Relaxed structures: P63/mmc AuSn(10-11) on I4/mmm Sr4P2O(001)

3 cells of AuSn(10-11) on 4 of Sr4P2O(001), with [01-1-1] along [010]; the film is strained by +4.3% and +0.8% in the plane and −3.0% along its normal. The learned potential PET-MAD placed the film on the substrate, for up to three pairs of terminations. DFT then relaxed up to 6 Å on each side of the interface, with the rest of the substrate held and the rest of the film rigid, and the same atoms of each slab alone.

The interface (24 Au, 12 O, 24 P, 24 Sn and 48 Sr atoms), relaxed in r2SCAN+rVV10:
132
Lattice="9.592 0 0 0 9.592 0 0 0 48" pbc="T T F"
Sr 0.003 0.01 7.171
Sr 4.799 0.01 7.171
Sr 0.003 4.805 7.171
Sr 4.799 4.805 7.171
P 2.391 2.393 7.737
P 7.187 2.393 7.737
P 2.391 7.189 7.737
P 7.187 7.189 7.737
O -0.001 4.795 9.763
O 4.795 4.795 9.763
O -0.001 9.591 9.763
O 4.795 9.591 9.763
Sr 2.397 0 9.88
Sr 7.193 0 9.88
Sr 4.793 2.398 9.883
Sr 9.589 2.398 9.883
Sr 2.397 4.796 9.88
Sr 7.193 4.796 9.88
Sr 4.793 7.194 9.883
Sr 9.589 7.194 9.883
P 2.398 2.398 12.091
P 7.194 2.398 12.091
P 2.398 7.194 12.091
P 7.194 7.194 12.091
Sr 0 0 12.727
Sr 4.796 0 12.727
Sr 0 4.796 12.727
Sr 4.796 4.796 12.727
Sr 2.398 2.398 15.119
Sr 7.194 2.398 15.119
Sr 2.398 7.194 15.119
Sr 7.194 7.194 15.119
P 0 0 15.755
P 4.796 0 15.755
P 0 4.796 15.755
P 4.796 4.796 15.755
Sr 2.398 0 17.91
Sr 7.194 0 17.91
Sr 0 2.398 17.91
O 2.398 2.398 17.91
Sr 4.796 2.398 17.91
O 7.194 2.398 17.91
Sr 2.398 4.796 17.91
Sr 7.194 4.796 17.91
Sr 0 7.194 17.91
O 2.398 7.194 17.91
Sr 4.796 7.194 17.91
O 7.194 7.194 17.91
P 0 0 20.065
P 4.796 0 20.065
P 0 4.796 20.065
P 4.796 4.796 20.065
Sr 2.398 2.398 20.701
Sr 7.194 2.398 20.701
Sr 2.398 7.194 20.701
Sr 7.194 7.194 20.701
Sr 0 0 23.093
Sr 4.796 0 23.093
Sr 0 4.796 23.093
Sr 4.796 4.796 23.093
P 2.398 2.398 23.729
P 7.194 2.398 23.729
P 2.398 7.194 23.729
P 7.194 7.194 23.729
O 9.589 0.007 25.705
O 4.794 9.585 25.687
Sr 7.19 0.005 25.827
Sr 0.005 2.394 25.826
Sr 7.197 4.803 25.8
Sr 2.398 0.01 25.879
Sr 4.79 2.381 25.882
O 0.002 4.796 25.868
Sr 2.406 4.78 25.937
O 4.806 4.785 25.892
Sr 0.016 7.206 25.854
Sr 4.784 7.195 25.857
P 7.211 7.23 27.834
P 2.368 2.33 27.927
P 7.208 2.394 27.998
P 2.392 7.23 27.98
Sr 9.469 4.741 28.721
Sr 9.502 0.13 28.822
Sr 5.022 4.733 28.803
Sr 4.865 9.514 28.886
Au 2.454 2.979 30.244
Au 6.997 6.999 30.194
Au 7.143 2.048 30.453
Sn 2.128 7.307 30.565
Au 4.623 7.797 31.647
Sn 4.536 1.771 31.679
Sn 7.648 4.834 31.687
Au 0.929 4.999 31.707
Au 0.403 8.978 31.782
Sn 0.25 2.207 31.851
Sn 7.19 9.139 31.91
Sn 3.744 5.009 31.957
Au 2.744 0.286 33.164
Au 5.888 3.519 33.317
Au 8.994 6.742 33.326
Sn 7.627 1.759 34.509
Sn 1.206 4.95 34.536
Sn 4.398 8.136 34.494
Au 0.89 2.101 34.576
Au 7.255 8.506 34.637
Au 4.061 5.274 34.696
Sn 3.759 2.345 34.867
Sn 6.939 5.629 34.912
Sn 0.626 8.834 34.851
Au 5.612 0.547 36.211
Au 8.809 3.745 36.211
Au 2.414 6.942 36.211
Sn 1.024 1.953 37.606
Sn 4.221 5.15 37.606
Sn 7.418 8.348 37.606
Au 3.919 2.246 37.728
Au 7.116 5.443 37.728
Au 0.722 8.641 37.728
Sn 6.811 2.548 37.87
Sn 0.417 5.745 37.87
Sn 3.614 8.943 37.87
Au 8.623 0.757 39.303
Au 2.228 3.954 39.303
Au 5.425 7.152 39.303
Sn 4.054 2.148 40.591
Au 6.751 2.643 40.64
Sn 7.251 5.345 40.591
Au 0.357 5.841 40.64
Sn 0.857 8.542 40.591
Au 3.554 9.038 40.64
Sn 0.056 2.938 40.871
Sn 3.253 6.136 40.871
Sn 6.45 9.333 40.871

The strained slab of P63/mmc AuSn(10-11) alone (24 Au and 24 Sn atoms), relaxed in r2SCAN+rVV10:
48
Lattice="9.592 0 0 0 9.592 0 0 0 24" pbc="T T F"
Au 9.265 0.148 7.037
Au 2.871 3.345 7.037
Au 6.068 6.542 7.037
Sn 4.674 1.542 7.571
Sn 7.871 4.739 7.571
Sn 1.476 7.937 7.571
Au 7.398 2.015 7.865
Au 1.004 5.212 7.865
Au 4.201 8.409 7.865
Sn 0.619 2.399 8.119
Sn 3.816 5.596 8.119
Sn 7.014 8.794 8.119
Au 2.582 0.438 9.414
Au 5.779 3.635 9.414
Au 8.976 6.832 9.414
Sn 7.59 1.822 10.75
Sn 1.196 5.019 10.75
Sn 4.393 8.216 10.75
Au 0.879 2.139 10.873
Au 4.076 5.337 10.873
Au 7.273 8.534 10.873
Sn 3.781 2.435 11.03
Sn 6.979 5.633 11.03
Sn 0.584 8.83 11.03
Au 5.597 0.617 12.404
Au 8.794 3.814 12.404
Au 2.4 7.011 12.404
Sn 1.009 2.022 13.799
Sn 4.207 5.219 13.799
Sn 7.404 8.417 13.799
Au 3.905 2.315 13.921
Au 7.102 5.512 13.921
Au 0.707 8.71 13.921
Sn 6.797 2.617 14.062
Sn 0.402 5.814 14.062
Sn 3.6 9.012 14.062
Au 8.608 0.826 15.495
Au 2.214 4.023 15.495
Au 5.411 7.221 15.495
Sn 4.04 2.217 16.783
Au 6.737 2.712 16.833
Sn 7.237 5.414 16.783
Au 0.342 5.91 16.833
Sn 0.842 8.611 16.783
Au 3.54 9.107 16.833
Sn 0.041 3.007 17.064
Sn 3.239 6.205 17.064
Sn 6.436 9.402 17.064

The interface (24 Au, 12 O, 24 P, 24 Sn and 48 Sr atoms), relaxed in r2SCAN+rVV10:
132
Lattice="9.592 0 0 0 9.592 0 0 0 48" pbc="T T F"
Sr 0.003 0.01 6.955
Sr 4.799 0.01 6.955
Sr 0.003 4.805 6.955
Sr 4.799 4.805 6.955
P 2.391 2.393 7.521
P 7.187 2.393 7.521
P 2.391 7.189 7.521
P 7.187 7.189 7.521
O -0.001 4.795 9.547
O 4.795 4.795 9.547
O -0.001 9.591 9.547
O 4.795 9.591 9.547
Sr 2.397 0 9.664
Sr 7.193 0 9.664
Sr 4.793 2.398 9.667
Sr 9.589 2.398 9.667
Sr 2.397 4.796 9.664
Sr 7.193 4.796 9.664
Sr 4.793 7.194 9.667
Sr 9.589 7.194 9.667
P 2.398 2.398 11.875
P 7.194 2.398 11.875
P 2.398 7.194 11.875
P 7.194 7.194 11.875
Sr 0 0 12.511
Sr 4.796 0 12.511
Sr 0 4.796 12.511
Sr 4.796 4.796 12.511
Sr 2.398 2.398 14.903
Sr 7.194 2.398 14.903
Sr 2.398 7.194 14.903
Sr 7.194 7.194 14.903
P 0 0 15.539
P 4.796 0 15.539
P 0 4.796 15.539
P 4.796 4.796 15.539
Sr 2.398 0 17.694
Sr 7.194 0 17.694
Sr 0 2.398 17.694
O 2.398 2.398 17.694
Sr 4.796 2.398 17.694
O 7.194 2.398 17.694
Sr 2.398 4.796 17.694
Sr 7.194 4.796 17.694
Sr 0 7.194 17.694
O 2.398 7.194 17.694
Sr 4.796 7.194 17.694
O 7.194 7.194 17.694
P 0 0 19.849
P 4.796 0 19.849
P 0 4.796 19.849
P 4.796 4.796 19.849
Sr 2.398 2.398 20.485
Sr 7.194 2.398 20.485
Sr 2.398 7.194 20.485
Sr 7.194 7.194 20.485
Sr 0 0 22.877
Sr 4.796 0 22.877
Sr 0 4.796 22.877
Sr 4.796 4.796 22.877
P 2.398 2.398 23.513
P 7.194 2.398 23.513
P 2.398 7.194 23.513
P 7.194 7.194 23.513
O 4.809 9.581 25.483
O 0.009 0.019 25.603
Sr 7.194 0.014 25.622
O 4.776 4.789 25.6
Sr 7.168 4.797 25.594
Sr 0.005 7.219 25.604
Sr 4.779 7.196 25.623
Sr 2.42 0.001 25.654
Sr 0.011 2.406 25.704
Sr 4.797 2.379 25.653
Sr 2.389 4.785 25.714
O 9.572 4.814 25.752
P 7.151 7.238 27.694
P 2.507 2.294 27.809
P 7.161 2.403 27.79
P 2.398 7.23 27.79
Sr 0.028 0.013 28.449
Sr 4.79 4.776 28.449
Sr 9.342 5.012 28.421
Sr 4.908 9.492 28.548
Au 7.278 7.134 30.167
Sn 6.951 1.864 30.549
Sn 2.743 2.069 30.54
Sn 2.946 7.452 30.54
Au 0.112 1.474 31.216
Au 3.352 4.701 31.223
Sn 0.516 4.321 31.416
Sn 6.162 4.92 31.397
Sn 9.492 8.254 31.399
Au 4.688 0.138 31.704
Au 7.972 3.203 32.888
Au 1.628 6.455 32.895
Sn 6.504 7.911 32.986
Sn 0.309 1.375 34.007
Sn 3.455 4.524 34.01
Au 3.206 1.627 34.066
Au 6.32 5.128 34.11
Au 9.286 8.101 34.11
Sn 3.066 8.477 34.14
Sn 5.948 1.785 34.155
Sn 9.163 5.258 34.401
Au 7.813 0.216 35.608
Au 1.419 3.413 35.608
Au 4.616 6.611 35.608
Sn 3.252 1.584 36.934
Sn 6.449 4.781 36.934
Sn 0.055 7.978 36.934
Au 6.152 1.879 37.144
Au 9.349 5.077 37.144
Au 2.955 8.274 37.144
Sn 9.006 2.223 37.261
Sn 2.611 5.421 37.261
Sn 5.808 8.618 37.261
Au 1.231 0.41 38.542
Au 4.428 3.607 38.542
Au 7.626 6.804 38.542
Sn 6.381 1.663 39.897
Sn 9.579 4.86 39.897
Sn 3.184 8.057 39.897
Au 9.21 2.034 40.146
Au 2.815 5.231 40.146
Au 6.013 8.428 40.146
Sn 2.368 2.478 40.363
Sn 5.565 5.676 40.363
Sn 8.762 8.873 40.363
Au 4.153 0.693 41.08
Au 7.35 3.89 41.08
Au 0.956 7.088 41.08

The strained slab of P63/mmc AuSn(10-11) alone (24 Au and 24 Sn atoms), relaxed in r2SCAN+rVV10:
48
Lattice="9.592 0 0 0 9.592 0 0 0 24" pbc="T T F"
Sn 6.793 1.069 6.878
Sn 0.4 4.265 6.878
Sn 3.597 7.462 6.878
Au 0.011 1.041 7.202
Au 3.211 4.236 7.202
Au 6.407 7.435 7.202
Sn 2.692 1.573 7.255
Sn 5.89 4.771 7.255
Sn 9.087 7.969 7.255
Au 4.722 0.008 8.442
Au 7.92 3.206 8.442
Au 1.524 6.403 8.442
Sn 0.123 1.488 9.909
Sn 3.32 4.686 9.908
Sn 6.518 7.883 9.909
Au 3.016 1.693 10.067
Au 6.213 4.891 10.067
Au 9.411 8.088 10.067
Sn 5.945 1.969 10.171
Sn 9.143 5.166 10.171
Sn 2.748 8.363 10.171
Au 7.804 0.238 11.587
Au 1.409 3.436 11.587
Au 4.606 6.633 11.587
Sn 3.242 1.606 12.913
Sn 6.44 4.803 12.913
Sn 0.045 8.001 12.913
Au 6.143 1.901 13.123
Au 9.34 5.099 13.123
Au 2.945 8.296 13.123
Sn 8.996 2.245 13.24
Sn 2.602 5.443 13.24
Sn 5.799 8.64 13.24
Au 1.222 0.432 14.521
Au 4.419 3.629 14.521
Au 7.616 6.827 14.521
Sn 6.372 1.685 15.876
Sn 9.569 4.882 15.876
Sn 3.175 8.079 15.876
Au 9.201 2.056 16.125
Au 2.806 5.253 16.125
Au 6.003 8.45 16.125
Sn 2.358 2.5 16.342
Sn 5.555 5.698 16.342
Sn 8.753 8.895 16.342
Au 4.144 0.715 17.059
Au 7.341 3.912 17.059
Au 0.946 7.11 17.059
